Relaxed structures: P63mc ZnO(11-20) on Fm-3m CaO(100)

2 cells of ZnO(11-20) on 5 of CaO(100), with [1-10-1] along [01-3]; the film is strained by +3.0% and −4.3% in the plane and +1.1% along its normal. The learned potential PET-MAD placed the film on the substrate, for up to three pairs of terminations. DFT then relaxed up to 6 Å on each side of the interface, with the rest of the substrate held and the rest of the film rigid, and the same atoms of each slab alone.

The interface (40 Ca, 96 O and 56 Zn atoms), relaxed in r2SCAN+rVV10:
192
Lattice="3.3892 6.7783 0 -6.7783 3.3892 0 0 0 53.76" pbc="T T F"
Ca -1.694 1.692 6.784
O -3.39 3.386 6.815
O -0.001 3.386 6.815
Ca -5.083 5.081 6.784
Ca -1.694 5.081 6.784
Ca 1.696 5.081 6.784
O -3.39 6.775 6.815
O -0.001 6.775 6.815
O 3.389 6.775 6.815
Ca -1.694 8.47 6.784
O -1.695 1.694 9.16
Ca -6.778 3.388 9.15
Ca -3.389 3.388 9.15
Ca 0.001 3.388 9.15
O -5.085 5.084 9.16
O -1.695 5.084 9.16
O 1.694 5.084 9.16
Ca -3.389 6.777 9.15
Ca 0.001 6.777 9.15
O -1.695 8.473 9.16
O 0 0 11.542
Ca -1.695 1.695 11.542
O -3.389 3.389 11.542
O 0 3.389 11.542
Ca -5.084 5.084 11.542
Ca -1.695 5.084 11.542
Ca 1.695 5.084 11.542
O -3.389 6.778 11.542
O 0 6.778 11.542
Ca -1.695 8.473 11.542
Ca 0 0 13.938
O -1.695 1.695 13.938
Ca -3.389 3.389 13.938
Ca 0 3.389 13.938
O -5.084 5.084 13.938
O -1.695 5.084 13.938
O 1.695 5.084 13.938
Ca -3.389 6.778 13.938
Ca 0 6.778 13.938
O -1.695 8.473 13.938
O 0 0 16.335
Ca -1.695 1.695 16.335
O -3.389 3.389 16.335
O 0 3.389 16.335
Ca -5.084 5.084 16.335
Ca -1.695 5.084 16.335
Ca 1.695 5.084 16.335
O -3.389 6.778 16.335
O 0 6.778 16.335
Ca -1.695 8.473 16.335
Ca 0 0 18.731
O -1.695 1.695 18.731
Ca -3.389 3.389 18.731
Ca 0 3.389 18.731
O -5.084 5.084 18.731
O -1.695 5.084 18.731
O 1.695 5.084 18.731
Ca -3.389 6.778 18.731
Ca 0 6.778 18.731
O -1.695 8.473 18.731
Ca -1.711 1.682 21.107
O -0.045 3.4 21.115
Ca -5.078 5.101 21.088
Ca -1.702 5.094 21.136
Ca 1.689 5.063 21.11
O -0.018 6.747 21.134
O -3.349 6.788 21.125
Ca -1.664 8.448 21.138
O -3.359 10.136 21.116
O -3.385 3.397 21.152
O -5.111 5.137 23.321
O -1.679 1.603 23.371
Ca -6.739 3.398 23.417
O 1.728 5.05 23.392
Ca -0.064 3.276 23.502
Ca -3.437 3.451 23.539
Ca 0.147 6.715 23.589
Ca -3.488 6.826 23.568
O -1.548 8.484 23.597
O -1.791 5.077 23.698
Zn -1.839 5.519 25.647
Zn -1.452 8.593 25.647
O -5.081 3.725 25.837
O 0.099 5.793 25.818
O -2.802 7.233 25.82
O -0.613 2.722 25.868
Zn -0.023 0.993 26.254
Zn 0.697 4.093 26.25
O -0.101 8.452 27.245
Zn -1.926 2.845 27.338
Zn -4.375 4.77 27.342
O -2.438 4.72 27.355
Zn -3.541 7.935 27.444
O 2.602 6.455 27.45
Zn 0.628 6.66 27.456
O -5.036 6.641 27.574
O -0.899 2.431 29.017
O -5.005 3.905 29.035
O 0.072 5.584 29.029
Zn -1.899 5.673 28.991
Zn -1.006 8.814 28.98
Zn -0.184 0.588 29.114
Zn 0.62 3.683 29.129
O -2.506 7.548 29.06
O -2.46 4.744 30.645
O -0.014 8.39 30.64
Zn -1.887 2.858 30.67
Zn -4.423 4.817 30.668
O 2.589 6.41 30.688
Zn 0.621 6.523 30.669
O -5.073 6.679 30.696
Zn -3.555 7.93 30.667
Zn -0.212 0.582 32.296
O -0.848 2.454 32.296
Zn 0.672 3.701 32.296
O -5.022 3.887 32.295
O 0.062 5.582 32.295
Zn -1.907 5.666 32.296
O -2.542 7.538 32.296
Zn -1.022 8.785 32.296
Zn -1.87 2.854 33.929
O -2.48 4.734 33.929
Zn -4.449 4.818 33.929
O 2.603 6.429 33.929
Zn 0.635 6.513 33.929
O -5.084 6.691 33.929
Zn -3.564 7.937 33.929
O -0.001 8.385 33.929
Zn -0.212 0.582 35.562
O -0.848 2.454 35.562
Zn 0.672 3.701 35.562
O -5.022 3.887 35.562
O 0.062 5.582 35.562
Zn -1.907 5.666 35.562
O -2.542 7.538 35.562
Zn -1.022 8.785 35.562
Zn -1.87 2.854 37.195
O -2.48 4.734 37.195
Zn -4.449 4.818 37.195
O 2.603 6.429 37.195
Zn 0.635 6.513 37.195
O -5.084 6.691 37.196
Zn -3.564 7.937 37.195
O -0.001 8.385 37.196
Zn -0.212 0.582 38.828
O -0.848 2.454 38.829
Zn 0.672 3.701 38.828
O -5.022 3.887 38.828
O 0.062 5.582 38.828
Zn -1.907 5.666 38.828
O -2.542 7.538 38.829
Zn -1.022 8.785 38.828
Zn -1.87 2.854 40.462
O -2.48 4.734 40.462
Zn -4.449 4.818 40.462
O 2.603 6.429 40.462
Zn 0.635 6.513 40.462
O -5.084 6.691 40.462
Zn -3.564 7.937 40.462
O -0.001 8.385 40.462
Zn -0.212 0.582 42.095
O -0.848 2.454 42.095
Zn 0.672 3.701 42.095
O -5.022 3.887 42.095
O 0.062 5.582 42.095
Zn -1.907 5.666 42.095
O -2.542 7.538 42.095
Zn -1.022 8.785 42.095
Zn -1.892 2.86 43.702
O -2.466 4.749 43.734
Zn -4.433 4.838 43.702
O 2.617 6.444 43.734
Zn 0.651 6.532 43.702
O -5.106 6.694 43.735
Zn -3.587 7.944 43.702
O -0.022 8.389 43.735
O -4.991 3.897 45.35
O 0.093 5.591 45.35
Zn -0.164 0.606 45.392
O -0.882 2.443 45.351
Zn 0.621 3.69 45.392
Zn -1.858 5.69 45.392
O -2.576 7.527 45.351
Zn -1.074 8.774 45.392
Zn -4.278 5.055 46.747
Zn 0.806 6.749 46.747
Zn -2.144 2.94 46.751
Zn -3.839 8.024 46.751
O -2.445 4.751 46.985
O 2.639 6.446 46.985
O -5.126 6.683 46.987
O -0.042 8.378 46.987

The strained slab of P63mc ZnO(11-20) alone (56 O and 56 Zn atoms), relaxed in r2SCAN+rVV10:
112
Lattice="3.3892 6.7783 0 -6.7783 3.3892 0 0 0 34.56" pbc="T T F"
O -0.868 2.379 6.675
O -4.965 3.837 6.676
O 0.118 5.531 6.675
O -2.562 7.463 6.675
Zn -0.02 0.751 6.914
Zn 0.419 3.72 6.911
Zn -1.715 5.835 6.914
Zn -1.276 8.804 6.911
Zn -1.9 2.775 8.269
O -2.427 4.676 8.313
Zn -4.378 4.774 8.268
O 2.657 6.371 8.312
Zn 0.706 6.469 8.268
O -5.095 6.611 8.312
Zn -3.594 7.859 8.269
O -0.012 8.306 8.312
O -0.849 2.39 9.926
O -4.985 3.835 9.927
O 0.099 5.53 9.926
O -2.544 7.473 9.926
Zn -0.173 0.534 9.96
Zn 0.67 3.639 9.96
Zn -1.868 5.618 9.96
Zn -1.025 8.723 9.96
Zn -1.853 2.787 11.564
O -2.456 4.668 11.569
Zn -4.423 4.755 11.563
Zn 0.661 6.45 11.563
O 2.628 6.363 11.569
O -5.067 6.623 11.569
Zn -3.547 7.871 11.564
O 0.017 8.317 11.569
Zn -0.193 0.519 13.194
O -0.828 2.391 13.194
Zn 0.692 3.638 13.194
O -5.003 3.824 13.193
O 0.081 5.519 13.193
Zn -1.887 5.603 13.194
O -2.523 7.475 13.194
Zn -1.003 8.722 13.194
Zn -1.85 2.791 14.827
O -2.461 4.672 14.827
Zn -4.429 4.756 14.827
O 2.623 6.366 14.827
Zn 0.654 6.45 14.827
O -5.065 6.628 14.827
Zn -3.545 7.875 14.827
O 0.019 8.322 14.827
Zn -0.193 0.519 16.46
O -0.828 2.391 16.46
Zn 0.692 3.638 16.46
O -5.003 3.824 16.46
O 0.081 5.519 16.46
Zn -1.887 5.603 16.46
O -2.523 7.475 16.46
Zn -1.003 8.722 16.46
Zn -1.85 2.791 18.093
O -2.461 4.672 18.093
Zn -4.429 4.756 18.093
O 2.623 6.366 18.093
Zn 0.654 6.45 18.093
O -5.065 6.628 18.094
Zn -3.545 7.875 18.093
O 0.019 8.322 18.094
Zn -0.193 0.519 19.727
O -0.828 2.391 19.727
Zn 0.692 3.638 19.727
O -5.003 3.824 19.726
O 0.081 5.519 19.726
Zn -1.887 5.603 19.727
O -2.523 7.475 19.727
Zn -1.003 8.722 19.727
Zn -1.85 2.791 21.36
O -2.461 4.672 21.36
Zn -4.429 4.756 21.36
O 2.623 6.366 21.36
Zn 0.654 6.45 21.36
O -5.065 6.628 21.36
Zn -3.545 7.875 21.36
O 0.019 8.322 21.36
Zn -0.193 0.519 22.993
O -0.828 2.391 22.993
Zn 0.692 3.638 22.993
O -5.003 3.824 22.993
O 0.081 5.519 22.993
Zn -1.887 5.603 22.993
O -2.523 7.475 22.993
Zn -1.003 8.722 22.993
Zn -1.872 2.797 24.6
O -2.447 4.686 24.632
Zn -4.414 4.775 24.6
O 2.637 6.381 24.632
Zn 0.67 6.469 24.6
O -5.086 6.632 24.633
Zn -3.567 7.881 24.6
O -0.002 8.326 24.633
O -0.862 2.381 26.249
O -4.971 3.834 26.248
O 0.113 5.528 26.248
O -2.557 7.464 26.249
Zn -0.144 0.543 26.29
Zn 0.64 3.628 26.29
Zn -1.839 5.627 26.29
Zn -1.054 8.711 26.29
Zn -2.125 2.877 27.649
Zn -4.258 4.992 27.645
Zn 0.826 6.687 27.645
Zn -3.819 7.961 27.649
O -2.425 4.688 27.883
O 2.659 6.383 27.883
O -5.106 6.62 27.885
O -0.022 8.315 27.885
